Relaxed structures: PbAt2

Sheets with different numbers of (0001) layers were taken from layered PbAt2, stacked as in the bulk. Each sheet stands free in vacuum, and its atoms and in-plane lattice relaxed.

PbAt2 (R-3m), relaxed in rev-vdW-DF2 (VASP):
{"group": "R-3m", "cell": {"a": 4.628, "c": 43.482}, "sites": [["At", "6c", 0, 0, 0.2048], ["At", "6c", 0, 0, 0.3706], ["Pb", "6c", 0, 0, 0.0829]]}

A sheet of PbAt2 (R-3m), 1 layer, relaxed in r2SCAN+rVV10 (VASP):
3
Lattice="4.6144 0 0 -2.3072 3.9962 0 0 0 16.9707" pbc="T T F"
At 2.307 1.332 6.509
Pb 0 0 8.485
At 0 2.664 10.461

A sheet of PbAt2 (R-3m), 1 layer, relaxed in rev-vdW-DF2 (VASP):
3
Lattice="4.6165 0 0 -2.3082 3.998 0 0 0 16.9707" pbc="T T F"
At 2.308 1.333 6.498
Pb 0 0 8.485
At 0 2.665 10.471

A sheet of PbAt2 (R-3m), 2 layers, relaxed in r2SCAN+rVV10 (VASP):
6
Lattice="4.6097 0 0 -2.3049 3.9922 0 0 0 24.2875" pbc="T T F"
At 2.305 1.331 6.482
Pb 0 0 8.46
At 0 2.661 10.441
At 0 0 13.846
Pb 0 2.661 15.827
At 2.305 1.331 17.805

A sheet of PbAt2 (R-3m), 2 layers, relaxed in rev-vdW-DF2 (VASP):
6
Lattice="4.6173 0 0 -2.3087 3.9987 0 0 0 24.2875" pbc="T T F"
At 2.309 1.333 6.497
Pb 0 0 8.482
At 0 2.666 10.47
At 0 0 13.817
Pb 0 2.666 15.806
At 2.309 1.333 17.79

A sheet of PbAt2 (R-3m), 3 layers, relaxed in r2SCAN+rVV10 (VASP):
9
Lattice="4.6155 0 0 -2.3077 3.9971 0 0 0 31.5056" pbc="T T F"
At 2.308 1.332 6.486
Pb 0 0 8.46
At 0 2.665 10.437
At 0 0 13.811
Pb 0 2.665 15.786
At 2.308 1.332 17.761
At 0 0 21.085
Pb 0 2.665 23.061
At 2.308 1.332 25.034

A sheet of PbAt2 (R-3m), 3 layers, relaxed in rev-vdW-DF2 (VASP):
9
Lattice="4.6193 0 0 -2.3096 4.0004 0 0 0 31.5056" pbc="T T F"
At 2.31 1.333 6.5
Pb 0 0 8.483
At 0 2.667 10.471
At 0 0 13.806
Pb 0 2.667 15.793
At 2.31 1.333 17.779
At 0 0 21.043
Pb 0 2.667 23.03
At 2.31 1.333 25.016
